Relaxed surfaces of RbGe4Nb16Te16 (Pm)

Miller indices refer to the conventional cell with roughly a = 19.8 Å, b = 4.9 Å, c = 10.4 Å, beta = 91.4°. A slab's termination, or an adsorbate's site, needn't be the most stable one. Unless it was free, the lattice is the bulk crystal's, which may come from another functional.

A (10-2) slab (12 Ge, 48 Nb, 3 Rb and 48 Te atoms), relaxed in r2SCAN+rVV10 with the first 80 atoms held:
111
Lattice="4.8879 0 0 0 41.7315 0 0 0 35.5846" pbc="T T F"
Nb 0 40.187 12.213
Nb 0 4.8 12.258
Rb 0 13.551 12.293
Te 2.444 3.239 12.513
Te 2.444 25.605 12.933
Nb 2.444 9.037 13.264
Te 0 34.383 13.417
Nb 2.444 36.013 13.547
Te 0 28.553 13.672
Ge 1.223 38.379 13.733
Ge 3.665 38.379 13.733
Nb 2.444 5.755 13.807
Nb 2.444 40.724 13.906
Te 0 0.609 14.063
Nb 0 7.495 14.216
Te 0 10.331 14.234
Nb 0 25.844 14.537
Te 0 22.999 14.56
Te 0 16.07 14.795
Nb 2.444 27.606 14.946
Te 0 4.785 15.087
Nb 0 36.585 15.247
Nb 2.444 24.326 15.481
Nb 0 39.91 15.51
Te 2.444 13.173 15.681
Te 2.444 7.77 15.814
Te 2.444 18.769 16.117
Nb 2.444 38.179 16.085
Te 2.444 30.159 16.205
Te 2.444 35.347 16.335
Nb 2.444 15.936 16.376
Nb 0 28.534 16.508
Te 2.444 40.933 16.727
Nb 0 14.209 16.941
Ge 1.223 26.221 16.868
Ge 3.665 26.221 16.868
Nb 0 17.559 17.195
Nb 0 23.904 17.24
Rb 0 32.654 17.276
Te 2.444 22.343 17.496
Te 0 38.101 17.669
Te 2.444 2.977 17.915
Nb 2.444 28.14 18.247
Te 0 11.755 18.4
Nb 2.444 13.385 18.53
Te 0 5.925 18.655
Ge 1.223 15.751 18.716
Ge 3.665 15.751 18.716
Nb 2.444 24.859 18.79
Nb 2.444 18.096 18.889
Te 0 19.712 19.046
Nb 0 26.598 19.199
Te 0 29.434 19.216
Te 0 0.37 19.543
Nb 0 3.216 19.519
Te 0 35.173 19.778
Nb 2.444 4.978 19.929
Te 0 23.888 20.07
Nb 0 13.957 20.23
Nb 2.444 1.698 20.463
Nb 0 17.282 20.493
Te 2.444 32.276 20.664
Te 2.444 26.873 20.796
Nb 2.444 15.55 21.067
Te 2.444 37.872 21.099
Te 2.444 7.531 21.187
Te 2.444 12.719 21.318
Nb 2.444 35.04 21.359
Nb 0 5.906 21.491
Te 2.444 18.305 21.709
Ge 1.223 3.593 21.851
Ge 3.665 3.593 21.851
Nb 0 33.312 21.924
Nb 0 1.276 22.223
Nb 0 36.663 22.178
Rb 0 10.026 22.259
Te 2.444 41.446 22.479
Te 0 15.473 22.652
Nb 2.444 5.512 23.229
Te 0 30.858 23.383
Te 2.444 6.52 7.97
Te 0 9.461 8.681
Te 0 3.91 9.563
Nb 0 6.758 9.561
Te 0 38.687 9.795
Nb 2.444 8.517 9.98
Nb 2.444 5.226 10.498
Te 2.444 35.797 10.722
Te 2.444 41.398 11.146
Te 2.444 11.081 11.245
Nb 2.444 38.56 11.388
Nb 0 9.432 11.525
Ge 1.223 7.116 11.89
Ge 3.665 7.116 11.89
Nb 0 36.835 11.947
Nb 2.444 32.482 23.503
Ge 1.222 34.844 23.704
Ge 3.666 34.844 23.704
Nb 2.444 2.233 23.766
Nb 2.444 37.191 23.886
Te 0 38.796 24.036
Nb 0 3.984 24.181
Te 0 6.84 24.196
Te 0 1.278 25.064
Nb 0 33.035 25.219
Nb 0 36.362 25.502
Te 2.444 4.247 25.769
Nb 2.444 34.642 26.05
Te 2.444 31.811 26.259
Te 2.444 37.406 26.716
Te 0 34.508 27.649

A (001) slab (4 Ge, 16 Nb, 1 Rb and 16 Te atoms), relaxed in r2SCAN+rVV10 with the first 18 atoms held:
37
Lattice="4.8879 0 0 0 19.7425 0 0 0 27.8906" pbc="T T F"
Te 0 17.373 12.188
Nb 2.444 10.181 12.481
Nb 0 5.828 12.577
Te 2.444 0.576 12.785
Te 0 11.678 13.093
Te 2.444 4.382 13.218
Nb 2.444 7.143 13.835
Nb 0 8.93 13.792
Te 2.444 14.794 13.776
Nb 2.444 17.643 13.751
Nb 0 19.42 14.134
Nb 0 16.114 14.734
Te 0 6.527 15.318
Te 2.444 9.599 15.268
Te 0 2.228 15.382
Nb 2.444 0.625 15.637
Ge 1.223 18.054 16.062
Ge 3.665 18.054 16.062
Te 0 9.426 7.941
Te 2.444 6.403 7.996
Nb 2.444 8.843 9.437
Nb 0 7.038 9.477
Te 2.444 11.639 10.007
Te 0 4.282 10.198
Nb 0 10.12 10.698
Rb 0 14.247 10.74
Nb 2.444 5.797 10.769
Ge 1.223 7.976 11.638
Ge 3.665 7.976 11.638
Nb 2.444 15.721 16.467
Te 0 14.118 16.737
Nb 0 0.234 17.41
Nb 0 16.687 17.981
Te 2.444 1.55 18.323
Nb 2.444 18.451 18.378
Te 2.444 15.764 19.299
Te 0 18.726 19.958
